Relaxed structures: Pm-3m Sr3BiN(110) on F-43m SiC(110)

1 cell of Sr3BiN(110) on 3 of SiC(110), with [001] along [1-1-2]; the film is strained by +2.3% and +2.3% in the plane and −0.9% along its normal. The learned potential PET-MAD placed the film on the substrate, for up to three pairs of terminations. DFT then relaxed up to 6 Å on each side of the interface, with the rest of the substrate held and the rest of the film rigid, and the same atoms of each slab alone.

The interface (6 Bi, 36 C, 6 N, 36 Si and 18 Sr atoms), relaxed in r2SCAN+rVV10:
102
Lattice="3.0762 4.3503 0 -6.1523 4.3503 0 0 0 53.76" pbc="T T F"
C -0.002 1.129 7.276
C -3.079 5.479 7.276
C -0.002 5.479 7.276
Si -1.542 1.952 7.513
Si -4.618 6.303 7.513
Si -1.542 6.303 7.513
Si -0.001 0.003 8.745
Si -3.077 4.353 8.745
Si -0.001 4.353 8.745
C -4.616 3.291 8.783
C -1.54 3.291 8.783
C 1.536 3.291 8.783
C -0.002 1.084 10.327
C -3.078 5.435 10.327
C -0.002 5.435 10.327
Si -1.539 2.173 10.353
Si 1.537 2.173 10.353
Si -1.539 6.523 10.353
Si -0.001 0.002 11.868
C -4.616 3.267 11.872
C -1.54 3.267 11.872
C 1.536 3.267 11.872
Si -3.077 4.353 11.868
Si -0.001 4.353 11.868
C 0 1.088 13.406
Si -1.538 2.175 13.406
Si 1.538 2.175 13.406
C -3.076 5.438 13.406
C 0 5.438 13.406
Si -1.538 6.525 13.406
Si 0 0 14.944
C -4.614 3.263 14.944
C -1.538 3.263 14.944
C 1.538 3.263 14.944
Si -3.076 4.35 14.944
Si 0 4.35 14.944
C 0 1.088 16.482
Si -1.538 2.175 16.482
Si 1.538 2.175 16.482
C -3.076 5.438 16.482
C 0 5.438 16.482
Si -1.538 6.525 16.482
Si 0 0 18.02
C -4.614 3.263 18.02
C -1.538 3.263 18.02
C 1.538 3.263 18.02
Si -3.076 4.35 18.02
Si 0 4.35 18.02
Si -1.531 6.521 19.548
C 0.004 1.094 19.563
Si -1.542 2.173 19.563
Si 1.534 2.192 19.572
C -3.08 5.449 19.551
C -0.001 5.427 19.58
Si -3.076 4.334 21.046
C -1.544 3.246 21.097
C 1.545 3.271 21.115
Si -6.146 4.354 21.094
C -1.538 7.601 21.077
Si -0.005 4.344 21.159
C 0.015 1.147 22.648
C -3.084 5.471 22.632
Si -1.508 6.482 22.616
Si -1.562 2.143 22.664
Si 1.537 2.241 22.712
C -0.002 5.399 22.739
Si -3.068 4.026 23.74
Si -3.087 8.608 24.002
C -1.547 3.245 24.14
C -4.628 3.297 24.07
C 1.577 3.291 24.246
Si -0.024 4.257 24.483
Sr -2.679 6.169 25.756
N -0.302 4.825 26.128
Sr -2.016 2.49 26.506
Bi -5.343 4.797 27.322
Sr 0.804 3.784 28.408
Sr -2.436 6.061 29.138
Bi -2.403 2.772 30.61
Sr -5.63 5.048 30.698
N -3.944 7.114 30.671
Sr 0.618 3.89 32.489
Sr -2.458 6.065 32.489
Sr -2.458 2.803 34.314
Bi -5.534 4.978 34.314
N -0.92 4.978 34.314
Sr 0.618 3.89 36.14
Sr -2.458 6.065 36.14
Bi -2.458 2.803 37.965
Sr -5.534 4.978 37.965
N -3.996 7.153 37.965
Sr 0.618 3.89 39.79
Sr -2.458 6.065 39.79
Sr -2.458 2.803 41.616
Bi -5.534 4.978 41.616
N -0.92 4.978 41.616
Sr 0.728 3.813 43.246
Sr -2.317 5.969 43.678
Bi -2.328 2.715 45.164
N 1.984 2.917 45.225
Sr -5.393 4.884 45.238
Sr 0.481 3.99 46.653

The strained slab of Pm-3m Sr3BiN(110) alone (6 Bi, 6 N and 18 Sr atoms), relaxed in r2SCAN+rVV10:
30
Lattice="3.0762 4.3503 0 -6.1523 4.3503 0 0 0 34.56" pbc="T T F"
Sr -2.624 6.154 6.772
Sr -2.324 2.68 8.214
Bi -5.377 4.838 8.246
N -1.093 5.07 8.205
Sr 0.778 3.749 9.741
Sr -2.328 5.945 10.182
Bi -2.397 2.73 11.807
Sr -5.565 4.97 11.811
N -4.004 7.129 11.791
Sr 0.609 3.866 13.615
Sr -2.467 6.041 13.615
Sr -2.467 2.779 15.44
Bi -5.544 4.954 15.44
N -0.929 4.954 15.44
Sr 0.609 3.866 17.266
Sr -2.467 6.041 17.266
Bi -2.467 2.779 19.091
Sr -5.544 4.954 19.091
N -4.005 7.129 19.091
Sr 0.609 3.866 20.916
Sr -2.467 6.041 20.916
Sr -2.467 2.779 22.742
Bi -5.544 4.954 22.742
N -0.929 4.954 22.742
Sr 0.718 3.789 24.372
Sr -2.326 5.945 24.804
Bi -2.337 2.691 26.291
N 1.975 2.893 26.351
Sr -5.402 4.86 26.364
Sr 0.471 3.965 27.779
